Relaxed structures from a DFT study of Mg on Si's site at the Lomer edge dislocation in Si (Fd-3m)

They can include metastable forms and reference structures, such as a clean host or a free molecule. Learned potentials proposed many of the starting structures, and made any amorphous part.

The defect in the dipole's cell (MgSi559), relaxed in r2SCAN:
560
Lattice="19.118 -19.3038 -1.9265 19.1181 19.3038 1.9234 0 0 15.3992" pbc="T T T"
Si 19.196 -17.25 -0.001
Si 21.215 -15.868 -0.003
Si 17.388 -15.841 -0.001
Si 15.903 -11.668 0.007
Si 19.629 -11.739 -0.002
Si 23.47 -11.733 -0.003
Si 12.117 -11.577 -0.011
Si 25.45 -10.368 -0.003
Si 14.042 -10.307 -0.007
Si 17.791 -10.31 0.002
Si 21.553 -10.345 -0.003
Si 8.275 -6.478 -0.003
Si 12.116 -6.476 -0.003
Si 15.827 -6.31 -0.004
Si 19.535 -6.189 -0.003
Si 23.401 -6.161 -0.005
Si 27.352 -6.03 -0.004
Si 31.273 -6.03 -0.004
Si 10.195 -5.242 -0.002
Si 6.493 -5.028 -0.002
Si 13.898 -5.025 -0.002
Si 17.58 -4.815 -0.003
Si 21.4 -4.8 -0.004
Si 25.292 -4.732 -0.006
Si 33.33 -4.725 -0.007
Si 29.314 -4.567 -0.004
Si 9.002 -1.247 -0.001
Si 11.385 -1.246 0
Si 5.408 -0.768 -0.001
Si 14.979 -0.765 -0.002
Si 1.534 -0.709 -0.002
Si 18.854 -0.706 -0.002
Si 22.736 -0.652 -0.002
Si 35.889 -0.652 -0.008
Si 26.69 -0.544 0.036
Si 31.93 -0.476 -0.026
Si 18.851 -18.595 1.923
Si 17.582 -14.485 1.924
Si 21.396 -14.497 1.922
Si 19.534 -13.107 1.923
Si 23.397 -13.136 1.922
Si 15.833 -12.988 1.926
Si 10.195 -9.017 1.922
Si 14.048 -9.014 1.916
Si 17.789 -8.976 1.925
Si 21.554 -8.953 1.921
Si 25.45 -8.932 1.921
Si 29.313 -8.924 1.922
Si 8.264 -7.752 1.922
Si 12.126 -7.75 1.922
Si 15.893 -7.625 1.92
Si 19.632 -7.555 1.923
Si 23.471 -7.566 1.92
Si 27.377 -7.481 1.921
Si 10.194 -3.997 1.924
Si 6.583 -3.727 1.923
Si 13.805 -3.724 1.923
Si 17.39 -3.46 1.923
Si 21.222 -3.429 1.92
Si 25.163 -3.35 1.928
Si 33.447 -3.314 1.908
Si 29.315 -3.119 1.93
Si 8.505 -2.481 1.923
Si 11.882 -2.481 1.924
Si 4.986 -2.103 1.924
Si 15.402 -2.099 1.923
Si 19.2 -2.052 1.922
Si 23.065 -2.015 1.92
Si 35.561 -2.009 1.917
Si 27.073 -1.929 1.939
Si 31.544 -1.858 1.907
Si 7.938 1.893 1.924
Si 12.45 1.894 1.924
Si 3.937 2.019 1.924
Si 16.451 2.022 1.923
Si 20.309 2.056 1.922
Si 24.092 2.091 1.918
Si 34.514 2.107 1.925
Si 27.623 2.491 1.94
Si 30.992 2.496 1.936
Si 10.194 3.109 1.924
Si 6.043 3.341 1.924
Si 14.344 3.343 1.924
Si 18.292 3.438 1.924
Si 22.114 3.468 1.922
Si 25.69 3.713 1.93
Si 32.921 3.733 1.927
Si 8.258 7.484 1.924
Si 12.131 7.485 1.924
Si 16.037 7.572 1.924
Si 19.874 7.572 1.928
Si 23.613 7.621 1.924
Si 27.409 7.703 1.901
Si 10.195 8.928 1.923
Si 14.058 8.937 1.924
Si 17.951 8.965 1.927
Si 21.724 8.986 1.924
Si 25.478 8.977 1.908
Si 29.314 9.002 1.92
Si 23.687 12.984 1.917
Si 16.105 13.148 1.922
Si 19.975 13.111 1.922
Si 18.11 14.502 1.922
Si 21.932 14.48 1.92
Si 29.304 4.015 2.001
Si 19.201 -17.25 3.847
Si 21.217 -15.868 3.847
Si 17.392 -15.843 3.847
Si 15.901 -11.673 3.848
Si 19.631 -11.739 3.847
Si 23.471 -11.733 3.847
Si 12.135 -11.544 3.849
Si 25.451 -10.368 3.846
Si 10.194 -10.293 3.849
Si 14.058 -10.286 3.849
Si 17.79 -10.313 3.848
Si 21.553 -10.345 3.846
Si 8.274 -6.48 3.85
Si 12.114 -6.477 3.849
Si 15.823 -6.315 3.849
Si 19.534 -6.188 3.847
Si 23.394 -6.17 3.849
Si 27.351 -6.035 3.847
Si 31.277 -6.036 3.849
Si 10.194 -5.243 3.849
Si 6.493 -5.028 3.849
Si 13.897 -5.026 3.849
Si 17.576 -4.818 3.848
Si 21.398 -4.801 3.846
Si 25.285 -4.745 3.849
Si 33.327 -4.722 3.838
Si 9.003 -1.248 3.849
Si 11.385 -1.247 3.849
Si 5.411 -0.77 3.849
Si 14.978 -0.766 3.848
Si 1.542 -0.713 3.849
Si 18.85 -0.709 3.848
Si 22.724 -0.668 3.848
Si 35.902 -0.663 3.846
Si 26.663 -0.56 3.846
Si 31.961 -0.544 3.848
Si 7.546 0.542 3.849
Si 12.842 0.543 3.849
Si 3.605 0.665 3.849
Si 16.785 0.668 3.848
Si 20.659 0.712 3.846
Si 24.532 0.762 3.846
Si 34.094 0.768 3.847
Si 28.117 1.231 3.846
Si 30.5 1.237 3.846
Si 10.195 4.572 3.849
Si 6.171 4.74 3.848
Si 14.219 4.741 3.849
Si 18.112 4.809 3.849
Si 21.924 4.819 3.849
Si 25.605 5.022 3.85
Si 8.233 6.035 3.849
Si 12.157 6.036 3.849
Si 16.111 6.169 3.849
Si 23.678 6.31 3.85
Si 21.724 10.322 3.848
Si 25.469 10.275 3.834
Si 14.058 10.373 3.848
Si 17.951 10.357 3.85
Si 16.033 11.745 3.848
Si 19.879 11.745 3.848
Si 23.623 11.668 3.84
Si 12.132 11.824 3.848
Si 22.119 15.837 3.847
Si 18.285 15.876 3.845
Si 20.309 17.248 3.846
Si 29.319 -4.579 3.85
Si 33.023 5.031 3.852
Si 29.315 5.256 3.9
Si 19.973 6.201 3.851
Si 27.388 6.472 3.854
Si 31.239 6.477 3.854
Si 18.851 -18.595 5.772
Si 17.583 -14.485 5.771
Si 21.397 -14.496 5.772
Si 19.534 -13.106 5.772
Si 23.397 -13.135 5.772
Si 15.833 -12.988 5.77
Si 10.195 -9.018 5.777
Si 14.048 -9.014 5.782
Si 17.789 -8.976 5.771
Si 21.55 -8.957 5.772
Si 25.45 -8.935 5.772
Si 29.314 -8.926 5.772
Si 8.264 -7.752 5.777
Si 12.125 -7.751 5.776
Si 15.892 -7.625 5.778
Si 19.632 -7.555 5.772
Si 23.468 -7.573 5.772
Si 27.377 -7.483 5.772
Si 10.194 -3.997 5.774
Si 6.585 -3.727 5.775
Si 13.805 -3.725 5.774
Si 17.388 -3.461 5.773
Si 21.216 -3.434 5.773
Si 25.16 -3.345 5.772
Si 33.461 -3.337 5.772
Si 29.31 -3.115 5.772
Si 8.506 -2.482 5.774
Si 11.883 -2.481 5.774
Si 4.988 -2.103 5.775
Si 15.401 -2.1 5.773
Si 19.197 -2.053 5.773
Si 23.056 -2.02 5.773
Si 35.568 -2.017 5.771
Si 27.054 -1.899 5.772
Si 31.563 -1.897 5.771
Si 7.94 1.893 5.774
Si 12.45 1.894 5.774
Si 3.939 2.019 5.774
Si 16.452 2.022 5.773
Si 20.309 2.053 5.773
Si 24.105 2.094 5.773
Si 34.522 2.101 5.771
Si 27.616 2.464 5.772
Si 31.006 2.473 5.77
Si 10.195 3.11 5.774
Si 6.045 3.342 5.774
Si 14.345 3.343 5.774
Si 18.292 3.438 5.774
Si 22.117 3.461 5.774
Si 25.7 3.718 5.773
Si 32.925 3.724 5.771
Si 29.309 3.973 5.774
Si 8.259 7.484 5.773
Si 12.132 7.485 5.773
Si 16.037 7.572 5.773
Si 19.874 7.569 5.774
Si 23.61 7.624 5.773
Si 27.374 7.755 5.774
Si 10.195 8.928 5.773
Si 14.059 8.937 5.773
Si 17.951 8.965 5.774
Si 21.722 8.987 5.774
Si 25.452 9.013 5.774
Si 23.691 12.977 5.772
Si 19.974 13.113 5.772
Si 16.103 13.153 5.768
Si 18.11 14.504 5.771
Si 21.936 14.477 5.772
Si 29.316 5.256 7.648
Si 19.196 -17.25 7.696
Si 21.215 -15.867 7.697
Si 17.388 -15.841 7.695
Si 15.904 -11.667 7.689
Si 19.629 -11.74 7.698
Si 23.47 -11.733 7.698
Si 12.117 -11.578 7.709
Si 25.45 -10.369 7.698
Si 14.042 -10.307 7.705
Si 17.792 -10.309 7.694
Si 21.552 -10.346 7.698
Si 8.275 -6.478 7.702
Si 12.115 -6.476 7.701
Si 15.827 -6.311 7.701
Si 19.534 -6.19 7.699
Si 23.395 -6.17 7.695
Si 27.351 -6.035 7.697
Si 31.277 -6.037 7.694
Si 10.195 -5.242 7.7
Si 6.492 -5.027 7.701
Si 13.898 -5.025 7.7
Si 17.579 -4.815 7.699
Si 21.398 -4.802 7.699
Si 25.285 -4.745 7.694
Si 33.328 -4.724 7.705
Si 29.319 -4.579 7.693
Si 9.004 -1.247 7.699
Si 11.386 -1.247 7.699
Si 5.412 -0.769 7.699
Si 14.978 -0.766 7.698
Si 1.542 -0.713 7.699
Si 18.85 -0.709 7.699
Si 22.724 -0.668 7.698
Si 35.902 -0.663 7.696
Si 26.663 -0.56 7.699
Si 31.961 -0.545 7.694
Si 7.546 0.542 7.699
Si 12.842 0.543 7.699
Si 3.605 0.666 7.699
Si 16.785 0.668 7.698
Si 20.659 0.712 7.7
Si 24.532 0.762 7.7
Si 34.094 0.768 7.695
Si 28.117 1.23 7.698
Si 30.501 1.236 7.692
Si 10.195 4.572 7.699
Si 6.171 4.74 7.699
Si 14.219 4.741 7.699
Si 18.112 4.809 7.698
Si 21.924 4.819 7.698
Si 25.605 5.022 7.696
Si 33.024 5.03 7.69
Si 8.233 6.036 7.699
Si 12.157 6.037 7.699
Si 16.11 6.169 7.699
Si 19.973 6.201 7.697
Si 23.678 6.31 7.697
Si 27.388 6.472 7.693
Si 31.24 6.477 7.691
Si 21.723 10.323 7.699
Si 25.469 10.275 7.714
Si 14.06 10.37 7.698
Si 17.949 10.361 7.697
Si 19.878 11.747 7.698
Si 23.623 11.669 7.706
Si 12.136 11.818 7.698
Si 16.03 11.751 7.698
Si 22.122 15.835 7.698
Si 18.291 15.871 7.698
Si 20.313 17.245 7.697
Si 29.306 4.013 9.546
Si 18.839 -18.59 9.622
Si 17.584 -14.486 9.62
Si 21.395 -14.497 9.623
Si 19.535 -13.107 9.623
Si 23.397 -13.136 9.623
Si 15.855 -12.97 9.614
Si 10.197 -9.022 9.628
Si 14.049 -9.018 9.626
Si 17.788 -8.978 9.622
Si 21.554 -8.953 9.623
Si 25.451 -8.932 9.623
Si 29.314 -8.924 9.622
Si 8.267 -7.755 9.626
Si 12.126 -7.753 9.626
Si 15.892 -7.627 9.625
Si 19.632 -7.557 9.623
Si 23.472 -7.566 9.624
Si 27.377 -7.481 9.623
Si 10.194 -3.994 9.624
Si 6.584 -3.724 9.625
Si 13.806 -3.723 9.624
Si 17.391 -3.458 9.624
Si 21.222 -3.429 9.625
Si 25.163 -3.35 9.616
Si 33.448 -3.315 9.634
Si 29.315 -3.119 9.613
Si 8.505 -2.479 9.624
Si 11.883 -2.48 9.624
Si 4.986 -2.101 9.625
Si 15.403 -2.098 9.624
Si 19.201 -2.051 9.625
Si 23.065 -2.015 9.626
Si 35.561 -2.009 9.626
Si 27.073 -1.93 9.605
Si 31.545 -1.86 9.635
Si 7.939 1.894 9.624
Si 12.45 1.894 9.624
Si 3.937 2.02 9.624
Si 16.451 2.022 9.623
Si 20.309 2.056 9.625
Si 24.093 2.091 9.628
Si 34.515 2.106 9.616
Si 27.624 2.49 9.605
Si 30.994 2.493 9.601
Si 10.194 3.11 9.624
Si 6.044 3.342 9.623
Si 14.344 3.343 9.624
Si 18.292 3.439 9.624
Si 22.114 3.468 9.625
Si 25.69 3.713 9.616
Si 32.922 3.733 9.615
Si 8.258 7.484 9.624
Si 12.132 7.485 9.624
Si 16.038 7.572 9.624
Si 19.873 7.574 9.618
Si 23.613 7.621 9.623
Si 27.412 7.699 9.648
Si 10.195 8.928 9.624
Si 14.059 8.936 9.624
Si 17.95 8.968 9.62
Si 21.724 8.987 9.622
Si 25.48 8.975 9.64
Si 29.314 9.002 9.626
Si 23.687 12.984 9.629
Si 19.974 13.112 9.625
Si 16.105 13.15 9.629
Si 18.11 14.504 9.626
Si 21.932 14.481 9.627
Si 19.155 -17.243 11.547
Si 21.191 -15.866 11.547
Si 17.335 -15.83 11.547
Si 15.904 -11.671 11.548
Si 19.631 -11.739 11.547
Si 23.471 -11.733 11.547
Si 12.122 -11.58 11.549
Si 25.451 -10.368 11.547
Si 14.044 -10.308 11.548
Si 17.791 -10.311 11.548
Si 21.554 -10.344 11.547
Si 8.276 -6.478 11.549
Si 12.116 -6.475 11.549
Si 15.827 -6.312 11.549
Si 19.535 -6.189 11.548
Si 23.401 -6.161 11.549
Si 27.352 -6.03 11.548
Si 31.274 -6.03 11.548
Si 10.195 -5.242 11.549
Si 6.493 -5.028 11.549
Si 13.899 -5.025 11.549
Si 17.579 -4.816 11.548
Si 21.399 -4.801 11.549
Si 29.314 -4.567 11.547
Si 9.003 -1.245 11.549
Si 11.385 -1.245 11.549
Si 5.408 -0.767 11.55
Si 14.979 -0.764 11.548
Si 18.855 -0.704 11.549
Si 22.736 -0.651 11.548
Si 26.69 -0.546 11.508
Si 7.543 0.543 11.549
Si 12.842 0.544 11.549
Si 3.599 0.667 11.549
Si 16.786 0.67 11.548
Si 34.076 0.783 11.544
Si 28.133 1.274 11.531
Si 10.194 4.572 11.549
Si 6.17 4.74 11.549
Si 14.219 4.741 11.549
Si 18.114 4.81 11.548
Si 21.917 4.83 11.545
Si 25.619 5.03 11.532
Si 29.411 5.051 11.548
Si 33.05 5.059 11.522
Si 8.232 6.035 11.549
Si 12.157 6.036 11.548
Si 16.112 6.169 11.549
Si 19.973 6.208 11.541
Si 23.682 6.311 11.547
Si 21.726 10.319 11.549
Si 14.058 10.373 11.549
Si 17.954 10.354 11.549
Si 19.88 11.743 11.549
Si 12.132 11.824 11.549
Si 20.307 17.251 11.55
Si 25.292 -4.732 11.55
Si 33.33 -4.725 11.55
Si 1.534 -0.707 11.551
Si 35.89 -0.652 11.55
Si 31.933 -0.48 11.567
Si 20.664 0.718 11.552
Si 24.564 0.768 11.553
Si 30.491 1.357 11.583
Si 27.489 6.372 11.563
Si 31.219 6.436 11.558
Si 25.473 10.269 11.557
Si 16.035 11.743 11.551
Si 23.627 11.663 11.552
Si 22.117 15.841 11.55
Si 18.285 15.876 11.552
Si 18.839 -18.591 13.473
Si 17.583 -14.485 13.474
Si 21.395 -14.497 13.472
Si 19.535 -13.107 13.471
Si 23.397 -13.136 13.471
Si 15.854 -12.971 13.481
Si 10.197 -9.022 13.47
Si 14.049 -9.018 13.471
Si 17.788 -8.978 13.474
Si 21.554 -8.953 13.472
Si 25.451 -8.932 13.472
Si 29.313 -8.924 13.472
Si 8.267 -7.755 13.472
Si 12.126 -7.753 13.472
Si 15.892 -7.627 13.472
Si 19.632 -7.556 13.473
Si 23.471 -7.567 13.472
Si 27.377 -7.48 13.472
Si 10.194 -3.995 13.473
Si 6.584 -3.725 13.473
Si 13.806 -3.722 13.473
Si 17.392 -3.457 13.472
Si 21.223 -3.428 13.472
Si 25.174 -3.323 13.472
Si 33.451 -3.318 13.472
Si 29.309 -3.099 13.471
Si 8.505 -2.48 13.473
Si 11.883 -2.479 13.474
Si 4.986 -2.102 13.474
Si 15.403 -2.098 13.473
Si 19.202 -2.05 13.472
Si 23.062 -2.009 13.472
Si 35.562 -2.011 13.471
Si 27.069 -1.865 13.472
Si 31.551 -1.862 13.471
Si 26.863 1.688 13.47
Si 7.931 1.894 13.474
Si 12.446 1.894 13.474
Si 3.92 2.022 13.474
Si 16.446 2.023 13.473
Si 20.296 2.061 13.473
Si 24.085 2.111 13.473
Si 34.429 2.121 13.471
Si 30.863 2.72 13.462
Si 10.19 3.11 13.474
Si 6.034 3.342 13.474
Si 14.34 3.342 13.474
Si 18.285 3.438 13.474
Si 22.081 3.494 13.473
Si 25.674 3.754 13.472
Mg 28.373 3.755 13.481
Si 32.867 3.818 13.47
Si 8.259 7.484 13.473
Si 12.132 7.485 13.473
Si 16.039 7.572 13.474
Si 19.88 7.566 13.473
Si 23.619 7.619 13.473
Si 27.42 7.677 13.473
Si 10.196 8.928 13.474
Si 14.059 8.937 13.473
Si 17.956 8.961 13.474
Si 21.728 8.983 13.473
Si 25.492 8.964 13.472
Si 29.316 8.994 13.472
Si 23.687 12.984 13.473
Si 16.105 13.148 13.475
Si 19.975 13.111 13.474
Si 18.11 14.503 13.474
Si 21.932 14.48 13.473
Si 7.543 0.542 15.399
Si 12.842 0.543 15.398
Si 3.599 0.666 15.399
Si 16.786 0.669 15.398
Si 20.664 0.717 15.393
Si 24.564 0.769 15.392
Si 34.075 0.783 15.397
Si 28.131 1.276 15.411
Si 30.489 1.364 15.35
Si 10.194 4.572 15.398
Si 6.17 4.74 15.398
Si 14.219 4.741 15.399
Si 18.114 4.81 15.399
Si 21.917 4.829 15.402
Si 25.618 5.031 15.413
Si 29.405 5.059 15.402
Si 33.048 5.059 15.42
Si 8.232 6.035 15.398
Si 12.157 6.036 15.398
Si 16.111 6.169 15.399
Si 19.973 6.207 15.405
Si 23.682 6.311 15.399
Si 27.485 6.378 15.387
Si 31.218 6.438 15.387
Si 21.726 10.319 15.397
Si 25.473 10.269 15.389
Si 14.058 10.373 15.398
Si 17.954 10.353 15.399
Si 16.035 11.742 15.398
Si 19.88 11.743 15.398
Si 23.627 11.663 15.393
Si 12.132 11.824 15.398
Si 22.118 15.84 15.397
Si 18.286 15.875 15.398
Si 20.307 17.249 15.397
